Relaxed structures from a DFT study of these cases:
- tetrakis(dimethylamido)hafnium adsorbed on a full inhibitor layer of bis(dimethylamino)dimethylsilane (bound by SiMe2(NMe2)2 → SiC6H17N2* + ½ H2; 2.0 per nm²) on bare Mo(110)
- the reaction Hf(NMe2)4 → C8H23HfN4* + H* (by C-H scission; Hf(NMe2)4 = tetrakis(dimethylamido)hafnium) at a full inhibitor layer of bis(dimethylamino)dimethylsilane (bound by SiMe2(NMe2)2 → SiC6H17N2* + ½ H2; 2.0 per nm²) on bare Mo(110)
- the reaction [C6H17N2Si]* + Hf(NMe2)4 → NMe2* + [C6H17N2Si]Hf(NMe2)3* (Hf(NMe2)4 = tetrakis(dimethylamido)hafnium) at a full inhibitor layer of bis(dimethylamino)dimethylsilane (bound by SiMe2(NMe2)2 → SiC6H17N2* + ½ H2; 2.0 per nm²) on bare Mo(110)
- the reaction Hf(NMe2)4 → Hf(NMe2)3* + NMe2* (Hf(NMe2)4 = tetrakis(dimethylamido)hafnium) at a full inhibitor layer of bis(dimethylamino)dimethylsilane (bound by SiMe2(NMe2)2 → SiC6H17N2* + ½ H2; 2.0 per nm²) on bare Mo(110)
- tetrakis(dimethylamido)hafnium adsorbed on a full inhibitor layer of bis(dimethylamino)dimethylsilane (bound by SiMe2(NMe2)2 → SiC6H17N2* + ½ H2; 2.0 per nm²), less one molecule per cell, on bare Mo(110)
- the reaction Hf(NMe2)4 → C8H23HfN4* + H* (by C-H scission; Hf(NMe2)4 = tetrakis(dimethylamido)hafnium) at a full inhibitor layer of bis(dimethylamino)dimethylsilane (bound by SiMe2(NMe2)2 → SiC6H17N2* + ½ H2; 2.0 per nm²), less one molecule per cell, on bare Mo(110)

They can include metastable forms and reference structures, such as a clean host or a free molecule. Learned potentials proposed many of the starting structures, and made any amorphous part.

A slab (C12H34Mo88N4Si2), relaxed in r2SCAN+rVV10 with the first 44 atoms held:
140
Lattice="12.9631 0 0 -6.1003 11.8623 0 0 0 25" pbc="T T F"
Mo 6.482 0 6
Mo 9.15 0.539 6
Mo 11.819 1.078 6
Mo 1.525 1.618 6
Mo 4.194 2.157 6
Mo 6.863 2.696 6
Mo 9.532 3.235 6
Mo -0.762 3.774 6
Mo 1.906 4.314 6
Mo 4.575 4.853 6
Mo 7.244 5.392 6
Mo -3.05 5.931 6
Mo -0.381 6.47 6
Mo 2.288 7.01 6
Mo 4.957 7.549 6
Mo 7.625 8.088 6
Mo -2.669 8.627 6
Mo 0 9.166 6
Mo 2.669 9.706 6
Mo 5.338 10.245 6
Mo -4.957 10.784 6
Mo -2.288 11.323 6
Mo 0 0 8.223
Mo 2.669 0.539 8.223
Mo 5.338 1.078 8.223
Mo 8.007 1.618 8.223
Mo 10.676 2.157 8.223
Mo 0.381 2.696 8.223
Mo 3.05 3.235 8.223
Mo 5.719 3.774 8.223
Mo 8.388 4.314 8.223
Mo -1.906 4.853 8.223
Mo 0.763 5.392 8.223
Mo 3.431 5.931 8.223
Mo 6.1 6.47 8.223
Mo 8.769 7.01 8.223
Mo -1.525 7.549 8.223
Mo 1.144 8.088 8.223
Mo 3.813 8.627 8.223
Mo 6.482 9.166 8.223
Mo -3.813 9.706 8.223
Mo -1.144 10.245 8.223
Mo 1.525 10.784 8.223
Mo 4.194 11.323 8.223
Mo 6.862 2.697 10.445
Mo -0.768 3.77 10.45
Mo -0.382 6.468 10.443
Mo 2.283 7.009 10.447
Mo -4.973 10.795 10.439
Mo 6.477 0.01 10.454
Mo 9.14 0.529 10.476
Mo 11.812 1.073 10.472
Mo 1.532 1.618 10.467
Mo 4.198 2.157 10.452
Mo 9.519 3.221 10.467
Mo 1.906 4.314 10.462
Mo 4.579 4.849 10.461
Mo 7.261 5.406 10.469
Mo -3.039 5.943 10.457
Mo 4.946 7.548 10.465
Mo 7.633 8.098 10.474
Mo -2.68 8.621 10.476
Mo -0.001 9.167 10.466
Mo 2.661 9.713 10.463
Mo 5.348 10.242 10.456
Mo -2.287 11.312 10.46
Mo 8.386 4.351 12.549
Mo 12.959 -0.001 12.586
Mo 2.666 0.568 12.583
Mo 5.346 1.103 12.572
Mo 10.688 2.167 12.601
Mo 0.388 2.689 12.597
Mo 3.062 3.232 12.607
Mo 5.701 3.783 12.595
Mo -1.911 4.84 12.58
Mo 0.804 5.354 12.551
Mo 3.434 5.917 12.62
Mo 6.079 6.457 12.573
Mo -1.496 7.495 12.638
Mo 1.158 8.056 12.577
Mo 3.804 8.58 12.558
Mo 6.498 9.182 12.591
Mo -3.766 9.713 12.621
Mo -1.152 10.302 12.627
Mo 4.19 11.327 12.619
Mo 7.992 1.625 12.724
Mo 8.727 7.037 12.741
Mo 1.555 10.768 12.671
C -2.665 9.967 14.605
C 2.812 10.796 14.579
H 3.906 11.099 14.648
H -1.564 10.191 14.703
H 9.888 3.186 14.94
H -2.209 5.4 14.929
H 10.46 1.493 14.996
N -1.387 7.355 15.016
H 7.689 9.445 15.017
H 2.834 9.777 15
N 8.343 1.751 15.1
H 0.719 7.374 15.117
N 8.619 7.513 15.128
H 6.572 8.059 15.1
H -0.461 5.477 15.24
H -3.114 10.8 15.162
H 7.585 3.708 15.302
H -0.025 8.973 15.296
H 5.702 0.073 15.394
C 9.717 2.202 15.399
H 6.385 2.446 15.537
C -1.421 5.95 15.463
Si -2.798 8.361 15.498
C 7.524 8.462 15.475
H 8.994 5.481 15.641
C -0.129 7.922 15.56
C 7.42 2.718 15.737
H 7.307 5.97 15.668
Si 8.148 0.078 15.811
C 8.323 6.29 15.909
C 0.248 11.736 16.252
H 9.897 2.279 16.48
H -1.609 5.864 16.544
H 4.655 10.944 16.488
H 7.437 8.587 16.563
H 0.07 10.711 16.585
H -0.076 7.802 16.65
H 7.591 2.775 16.823
H 8.387 6.482 16.989
H 6.041 0.537 17.063
N 2.92 11.822 17.307
C -2.715 8.56 17.365
C 4.312 11.424 17.403
H 11.074 0.419 17.602
H -1.861 9.188 17.629
H -3.605 9.069 17.743
H -2.616 7.619 17.911
H 4.447 10.71 18.226
H 7.519 0.824 18.506
C 8.569 0.544 18.554
H 9.147 1.444 18.818
H 2.589 11.695 19.382

A slab (C20H58HfMo88N8Si2), relaxed in r2SCAN+rVV10 with the first 44 atoms held:
177
Lattice="12.9631 0 0 -6.1003 11.8623 0 0 0 27.5" pbc="T T F"
Mo 6.482 0 6
Mo 9.15 0.539 6
Mo 11.819 1.078 6
Mo 1.525 1.618 6
Mo 4.194 2.157 6
Mo 6.863 2.696 6
Mo 9.532 3.235 6
Mo -0.762 3.774 6
Mo 1.906 4.314 6
Mo 4.575 4.853 6
Mo 7.244 5.392 6
Mo -3.05 5.931 6
Mo -0.381 6.47 6
Mo 2.288 7.01 6
Mo 4.957 7.549 6
Mo 7.625 8.088 6
Mo -2.669 8.627 6
Mo 0 9.166 6
Mo 2.669 9.706 6
Mo 5.338 10.245 6
Mo -4.957 10.784 6
Mo -2.288 11.323 6
Mo 0 0 8.223
Mo 2.669 0.539 8.223
Mo 5.338 1.078 8.223
Mo 8.007 1.618 8.223
Mo 10.676 2.157 8.223
Mo 0.381 2.696 8.223
Mo 3.05 3.235 8.223
Mo 5.719 3.774 8.223
Mo 8.388 4.314 8.223
Mo -1.906 4.853 8.223
Mo 0.763 5.392 8.223
Mo 3.431 5.931 8.223
Mo 6.1 6.47 8.223
Mo 8.769 7.01 8.223
Mo -1.525 7.549 8.223
Mo 1.144 8.088 8.223
Mo 3.813 8.627 8.223
Mo 6.482 9.166 8.223
Mo -3.813 9.706 8.223
Mo -1.144 10.245 8.223
Mo 1.525 10.784 8.223
Mo 4.194 11.323 8.223
Mo 6.854 2.724 10.43
Mo -0.381 6.46 10.442
Mo -0.005 9.145 10.447
Mo 5.35 10.226 10.436
Mo -4.984 10.789 10.42
Mo 6.49 0.005 10.452
Mo 9.157 0.565 10.472
Mo 11.807 1.075 10.471
Mo 1.541 1.634 10.451
Mo 4.207 2.162 10.451
Mo 9.526 3.238 10.482
Mo -0.77 3.753 10.475
Mo 1.927 4.341 10.488
Mo 4.563 4.856 10.483
Mo 7.272 5.417 10.457
Mo -3.035 5.942 10.475
Mo 2.28 7.012 10.466
Mo 4.938 7.531 10.47
Mo 7.633 8.085 10.466
Mo -2.692 8.622 10.475
Mo 2.671 9.714 10.465
Mo -2.281 11.313 10.452
Mo 2.633 0.507 12.491
Mo 5.772 3.794 12.541
Mo 0 0.015 12.579
Mo 5.333 1.176 12.62
Mo 8.051 1.587 12.609
Mo 0.345 2.678 12.567
Mo 8.426 4.311 12.584
Mo -1.892 4.818 12.6
Mo 0.831 5.351 12.609
Mo 6.134 6.497 12.568
Mo -1.483 7.486 12.641
Mo 1.147 8.086 12.574
Mo 3.768 8.624 12.567
Mo 6.473 9.201 12.571
Mo -3.767 9.707 12.646
Mo -1.166 10.292 12.593
Mo 1.425 10.776 12.602
Mo 4.157 11.329 12.613
Mo 8.765 7.062 12.745
Mo 10.736 2.202 12.841
Mo 3.072 3.262 12.806
Mo 3.407 5.873 12.833
H 5.778 10.718 13.672
C 8.535 0.109 14.307
C 3.68 1.522 14.321
H 3.394 11.36 14.484
H 3.119 0.598 14.576
H 6.085 6.802 14.603
C -2.606 10.046 14.607
H 4.712 1.391 14.738
H -1.541 10.422 14.682
H 1.642 11.249 14.668
H 4.371 8.427 14.838
H 1.172 1.508 14.893
N 2.951 2.616 14.91
H -1.94 5.527 14.983
N 4.044 6.34 15.037
N -1.243 7.508 14.993
H 0.842 7.588 14.994
H 5.752 5.079 15.089
H 0.067 9.193 15.076
H 8.017 3.612 15.161
C 5.46 6.118 15.246
H -3.141 10.815 15.175
H -0.216 5.706 15.348
N 8.799 7.61 15.262
H 2.723 7.968 15.344
H 6.793 8.344 15.266
N 10.525 1.814 15.366
C 0.006 8.164 15.431
H 8.001 9.586 15.448
C -1.206 6.134 15.516
C 3.773 7.712 15.455
Si -2.629 8.478 15.537
H 12.445 0.962 15.574
C 1.74 2.161 15.58
H 9.266 5.58 15.574
H 5.051 11.648 15.59
Si 8.812 1.321 15.68
H -1.08 3.382 15.736
H 10.187 3.855 15.691
Hf 2.963 4.569 15.674
C 7.753 8.562 15.732
H 6.721 2.617 15.783
H 1.067 3.01 15.769
C 11.429 0.785 15.922
C 7.778 2.858 15.915
C 10.872 3.081 16.022
H 7.626 6 15.963
C 8.649 6.351 16.018
H 5.759 6.414 16.261
H 2.742 10.372 16.292
H 1.959 1.634 16.519
H 4.092 7.898 16.495
H 0.115 8.136 16.519
H -1.417 6.092 16.596
H 4.462 1.832 16.767
H 7.641 8.506 16.823
H 7.907 3.307 16.905
H 11.41 0.811 17.021
H 10.824 2.995 17.119
N 4.327 3.907 17.088
N 1.521 5.081 17.109
H 8.911 6.476 17.08
N 8.674 0.422 17.164
H 2.151 7.106 17.159
C 2.789 10.855 17.268
C -2.445 8.731 17.395
C 4.643 2.573 17.544
H 0.649 3.212 17.636
H -1.612 9.413 17.587
H 3.768 10.617 17.715
H 5.698 2.485 17.847
C 1.624 6.371 17.765
H -3.338 9.199 17.816
H 4.351 5.874 17.864
H 2.021 10.396 17.907
C 0.77 4.226 18.009
H 0.627 6.784 17.985
H -2.256 7.815 17.96
C 4.656 4.857 18.13
H -0.239 4.633 18.189
H 5.742 4.885 18.326
H 8.547 2.113 18.417
H 4.041 2.293 18.426
C 8.703 1.037 18.477
H 2.145 6.296 18.734
H 9.665 0.865 18.986
H 1.259 4.157 18.994
H 7.917 0.62 19.121
H 4.162 4.611 19.084

A slab (C12H34Mo88N4Si2), relaxed in r2SCAN+rVV10 with the first 44 atoms held:
140
Lattice="12.9631 0 0 -6.1003 11.8623 0 0 0 25" pbc="T T F"
Mo 6.482 0 6
Mo 9.15 0.539 6
Mo 11.819 1.078 6
Mo 1.525 1.618 6
Mo 4.194 2.157 6
Mo 6.863 2.696 6
Mo 9.532 3.235 6
Mo -0.762 3.774 6
Mo 1.906 4.314 6
Mo 4.575 4.853 6
Mo 7.244 5.392 6
Mo -3.05 5.931 6
Mo -0.381 6.47 6
Mo 2.288 7.01 6
Mo 4.957 7.549 6
Mo 7.625 8.088 6
Mo -2.669 8.627 6
Mo 0 9.166 6
Mo 2.669 9.706 6
Mo 5.338 10.245 6
Mo -4.957 10.784 6
Mo -2.288 11.323 6
Mo 0 0 8.223
Mo 2.669 0.539 8.223
Mo 5.338 1.078 8.223
Mo 8.007 1.618 8.223
Mo 10.676 2.157 8.223
Mo 0.381 2.696 8.223
Mo 3.05 3.235 8.223
Mo 5.719 3.774 8.223
Mo 8.388 4.314 8.223
Mo -1.906 4.853 8.223
Mo 0.763 5.392 8.223
Mo 3.431 5.931 8.223
Mo 6.1 6.47 8.223
Mo 8.769 7.01 8.223
Mo -1.525 7.549 8.223
Mo 1.144 8.088 8.223
Mo 3.813 8.627 8.223
Mo 6.482 9.166 8.223
Mo -3.813 9.706 8.223
Mo -1.144 10.245 8.223
Mo 1.525 10.784 8.223
Mo 4.194 11.323 8.223
Mo 6.854 2.72 10.431
Mo -0.382 6.465 10.447
Mo 5.358 10.228 10.435
Mo -4.974 10.795 10.441
Mo 6.486 0.005 10.464
Mo 9.156 0.563 10.466
Mo 11.814 1.078 10.477
Mo 1.537 1.62 10.464
Mo 4.204 2.158 10.451
Mo 9.525 3.233 10.475
Mo -0.783 3.754 10.471
Mo 1.905 4.318 10.458
Mo 4.574 4.86 10.459
Mo 7.268 5.405 10.47
Mo -3.04 5.94 10.474
Mo 2.282 7.016 10.455
Mo 4.949 7.545 10.456
Mo 7.631 8.089 10.468
Mo -2.684 8.619 10.477
Mo -0.008 9.149 10.451
Mo 2.664 9.712 10.456
Mo -2.286 11.314 10.46
Mo -0.008 0.019 12.577
Mo 2.67 0.578 12.581
Mo 5.339 1.116 12.585
Mo 8.064 1.574 12.629
Mo 0.394 2.696 12.593
Mo 3.067 3.242 12.608
Mo 5.737 3.76 12.589
Mo 8.401 4.302 12.591
Mo -1.921 4.822 12.589
Mo 0.796 5.367 12.559
Mo 3.441 5.925 12.611
Mo 6.08 6.463 12.576
Mo 1.164 8.094 12.59
Mo 3.79 8.614 12.577
Mo 6.472 9.177 12.566
Mo -3.795 9.709 12.613
Mo -1.176 10.312 12.63
Mo 1.447 10.757 12.617
Mo 4.18 11.322 12.561
Mo 8.731 7.052 12.743
Mo -1.488 7.53 12.658
Mo 10.747 2.196 12.822
C 8.657 0.045 14.299
H 3.507 11.256 14.431
C -2.745 10.084 14.59
H -1.66 10.381 14.707
H 1.783 11.192 14.705
H -2.076 5.577 14.988
N -1.361 7.553 15.047
H 7.61 9.427 15.048
N 8.63 7.543 15.126
H 6.558 7.994 15.116
H -3.247 10.907 15.119
N 10.712 1.802 15.239
H 0.74 7.714 15.171
H 5.48 11.713 15.24
H -0.229 1.19 15.336
H 7.892 3.341 15.295
H -0.348 5.735 15.329
H -0.104 9.257 15.373
C -1.333 6.165 15.531
C 7.491 8.431 15.494
Si -2.833 8.479 15.496
H -0.971 3.425 15.643
H 9.084 5.514 15.567
C -0.148 8.196 15.609
C 11.753 0.839 15.676
Si 9.059 1.185 15.702
H 10.26 3.805 15.685
H 7.389 5.941 15.677
C 11.006 3.062 15.947
C 8.401 6.293 15.889
C 7.923 2.605 16.101
H 6.907 2.212 16.198
H 3.271 10.209 16.166
H -1.532 6.097 16.613
H 7.407 8.534 16.584
H -0.101 8.054 16.697
H 11.764 0.75 16.771
H 11.006 2.915 17.038
H 8.184 3.116 17.032
H 8.502 6.457 16.971
N 9.157 0.216 17.136
C 3.401 10.668 17.146
C -2.789 8.712 17.361
H 4.443 10.5 17.459
H -1.953 9.363 17.626
H -3.695 9.207 17.714
H -2.678 7.783 17.927
H 2.759 10.128 17.853
C 9.278 0.783 18.465
H 9.009 1.837 18.473
H 10.304 0.692 18.856
H 8.617 0.262 19.169
